Relaxed crystal structures

Rb3Cu8Se6 (C2/m), relaxed in PBE:
{"group": "C2/m", "cell": {"a": 18.626, "b": 4.039, "c": 10.383, "beta": 107.15}, "sites": [["Rb", "2a", 0, 0, 0], ["Rb", "4i", 0.192, 0, 0.3015], ["Cu", "4i", 0.0166, 0, 0.6359], ["Cu", "4i", 0.1963, 0, 0.9106], ["Cu", "4i", 0.3978, 0, 0.2157], ["Cu", "4i", 0.4224, 0, 0.4664], ["Se", "4i", 0.152, 0, 0.6512], ["Se", "4i", 0.3377, 0, 0.9791], ["Se", "4i", 0.4625, 0, 0.7067]]}

NaCuSe (P4/nmm), relaxed in PBE:
{"group": "P4/nmm", "origin": 2, "cell": {"a": 4.101, "c": 6.894}, "sites": [["Cu", "2a", 0.75, 0.25, 0], ["Se", "2c", 0.25, 0.25, 0.2216], ["Na", "2c", 0.25, 0.25, 0.6631]]}

Li2CuAs (P63/mmc), relaxed in PBE:
{"group": "P6_3/mmc", "cell": {"a": 4.186, "c": 7.964}, "sites": [["Cu", "2b", 0, 0, 0.25], ["As", "2c", "1/3", "2/3", 0.25], ["Li", "4f", "1/3", "2/3", 0.5852]]}

Cu2CdGeS4 (I-42m), relaxed in PBE:
{"group": "I-42m", "cell": {"a": 5.54, "c": 10.62}, "sites": [["Cd", "2a", 0, 0, 0], ["Ge", "2b", 0, 0, 0.5], ["Cu", "4d", 0, 0.5, 0.25], ["S", "8i", 0.272, 0.272, 0.1344]]}

CuAsS (Pnma), relaxed in PBE:
{"group": "Pnma", "cell": {"a": 11.425, "b": 3.825, "c": 5.466}, "sites": [["Cu", "4c", 0.1756, 0.25, 0.0635], ["As", "4c", 0.0139, 0.25, 0.3486], ["S", "4c", 0.1686, 0.75, 0.829]]}

Na3Cu3As2 (R-3m), relaxed in PBE:
{"group": "R-3m", "cell": {"a": 5.295, "c": 19.792}, "sites": [["Cu", "9e", 0.5, 0, 0], ["As", "6c", 0, 0, 0.2415], ["Na", "6c", 0, 0, 0.0885], ["Na", "3b", 0, 0, 0.5]]}

KNa2Cu3As2 (R-3m), relaxed in PBE:
{"group": "R-3m", "cell": {"a": 5.4, "c": 20.327}, "sites": [["Cu", "9e", 0.5, 0, 0], ["As", "6c", 0, 0, 0.2454], ["Na", "6c", 0, 0, 0.0854], ["K", "3b", 0, 0, 0.5]]}
